Relaxed structures: Im-3m Nb(110) on P63/mmc NbSe2(0001)

11 cells of Nb(110) on 8 of NbSe2(0001), with [3-3-1] along [11-20]; the film is strained by +2.6% and −3.8% in the plane and +1.3% along its normal. The learned potential PET-MAD placed the film on the substrate, for up to three pairs of terminations. DFT then relaxed up to 6 Å on each side of the interface, with the rest of the substrate held and the rest of the film rigid, and the same atoms of each slab alone.

The interface (Nb71Se32), relaxed in r2SCAN+rVV10:
103
Lattice="6.9332 0 0 0 12.0086 0 0 0 34.56" pbc="T T F"
Se 3.458 2.002 6.675
Se 6.924 2.002 6.675
Se 1.724 5.004 6.675
Se 5.191 5.004 6.675
Se 3.458 8.006 6.675
Se 6.924 8.006 6.675
Se 1.724 11.008 6.675
Se 5.191 11.008 6.675
Nb 3.461 0.002 8.342
Nb 6.928 0.002 8.342
Nb 1.728 3.004 8.342
Nb 5.194 3.004 8.342
Nb 3.461 6.006 8.342
Nb 6.928 6.006 8.342
Nb 1.728 9.008 8.342
Nb 5.194 9.008 8.342
Se 3.461 2.007 9.991
Se 6.927 2.007 9.991
Se 1.727 5.009 9.991
Se 5.194 5.009 9.991
Se 3.461 8.011 9.991
Se 6.927 8.011 9.991
Se 1.727 11.013 9.991
Se 5.194 11.013 9.991
Se 1.694 0.989 12.991
Se 5.188 1.019 12.987
Se 0.007 3.983 12.992
Se 3.46 3.99 12.974
Se 1.762 6.967 12.972
Se 5.275 7.012 12.977
Se 0.021 10.047 12.984
Se 3.5 10.011 12.963
Nb 3.454 0.011 14.605
Nb 1.724 2.956 14.623
Nb 5.199 3.005 14.639
Nb 0.029 5.964 14.641
Nb 3.553 6.018 14.595
Nb 1.752 8.971 14.575
Nb 5.254 9.017 14.621
Nb 6.875 0.026 14.661
Se 3.463 4.044 16.242
Se 3.471 9.994 16.221
Se 1.794 6.952 16.297
Se 0.075 9.99 16.313
Se 1.7 0.939 16.397
Se 5.082 1.056 16.399
Se 0.001 3.945 16.412
Se 5.309 7.021 16.367
Nb 5.02 3.362 18.379
Nb 6.813 5.666 18.402
Nb 0.695 2.323 18.54
Nb 6.166 8.833 18.545
Nb 1.219 11.045 18.548
Nb 3.183 1.176 18.648
Nb 2.441 4.413 18.612
Nb 5.715 0.096 18.747
Nb 4.239 6.59 18.706
Nb 1.748 7.831 18.726
Nb 3.698 9.948 18.793
Nb 0.916 0.694 20.93
Nb 5.374 1.804 20.894
Nb 2.794 2.864 20.885
Nb 0.236 3.965 20.871
Nb 4.649 5.015 20.882
Nb 2.061 6.105 20.927
Nb 6.503 7.205 20.928
Nb 3.995 8.28 20.986
Nb 1.473 9.429 21.005
Nb 5.941 10.48 20.981
Nb 3.434 11.622 20.972
Nb 5.598 0.143 23.307
Nb 3.077 1.235 23.307
Nb 0.556 2.327 23.307
Nb 4.968 3.418 23.307
Nb 2.447 4.51 23.307
Nb 6.859 5.602 23.307
Nb 4.338 6.694 23.307
Nb 1.817 7.785 23.307
Nb 6.229 8.877 23.307
Nb 3.708 9.969 23.307
Nb 1.186 11.06 23.307
Nb 0.872 0.688 25.679
Nb 5.284 1.78 25.679
Nb 2.763 2.871 25.679
Nb 0.242 3.963 25.679
Nb 4.654 5.055 25.679
Nb 2.133 6.146 25.679
Nb 6.545 7.238 25.679
Nb 4.024 8.33 25.679
Nb 1.502 9.422 25.679
Nb 5.914 10.513 25.679
Nb 3.393 11.605 25.679
Nb 5.601 0.139 27.931
Nb 3.079 1.231 27.931
Nb 0.558 2.322 27.931
Nb 4.97 3.414 27.931
Nb 2.449 4.506 27.931
Nb 6.861 5.597 27.931
Nb 4.34 6.689 27.931
Nb 1.819 7.781 27.931
Nb 6.231 8.872 27.931
Nb 3.71 9.964 27.931
Nb 1.188 11.056 27.931

The strained slab of Im-3m Nb(110) alone (Nb55), relaxed in r2SCAN+rVV10:
55
Lattice="6.9332 0 0 0 12.0086 0 0 0 22.4" pbc="T T F"
Nb 5.615 0.127 6.578
Nb 3.094 1.219 6.578
Nb 0.572 2.311 6.578
Nb 4.984 3.402 6.578
Nb 2.463 4.494 6.578
Nb 6.875 5.586 6.578
Nb 4.354 6.678 6.578
Nb 1.833 7.769 6.578
Nb 6.245 8.861 6.578
Nb 3.724 9.953 6.578
Nb 1.203 11.044 6.578
Nb 0.886 0.676 8.829
Nb 5.298 1.768 8.829
Nb 2.777 2.86 8.829
Nb 0.256 3.951 8.829
Nb 4.668 5.043 8.829
Nb 2.147 6.135 8.829
Nb 6.559 7.226 8.829
Nb 4.038 8.318 8.829
Nb 1.517 9.41 8.829
Nb 5.929 10.501 8.829
Nb 3.408 11.593 8.829
Nb 5.613 0.131 11.198
Nb 3.092 1.222 11.198
Nb 0.571 2.314 11.198
Nb 4.983 3.406 11.198
Nb 2.462 4.497 11.198
Nb 6.874 5.589 11.198
Nb 4.353 6.681 11.198
Nb 1.831 7.773 11.198
Nb 6.244 8.864 11.198
Nb 3.722 9.956 11.198
Nb 1.201 11.048 11.198
Nb 0.887 0.675 13.57
Nb 5.299 1.767 13.57
Nb 2.778 2.859 13.57
Nb 0.257 3.95 13.57
Nb 4.669 5.042 13.57
Nb 2.147 6.134 13.57
Nb 6.559 7.226 13.57
Nb 4.038 8.317 13.57
Nb 1.517 9.409 13.57
Nb 5.929 10.501 13.57
Nb 3.408 11.592 13.57
Nb 5.615 0.126 15.822
Nb 3.094 1.218 15.822
Nb 0.573 2.31 15.822
Nb 4.985 3.401 15.822
Nb 2.464 4.493 15.822
Nb 6.876 5.585 15.822
Nb 4.355 6.676 15.822
Nb 1.834 7.768 15.822
Nb 6.246 8.86 15.822
Nb 3.724 9.951 15.822
Nb 1.203 11.043 15.822
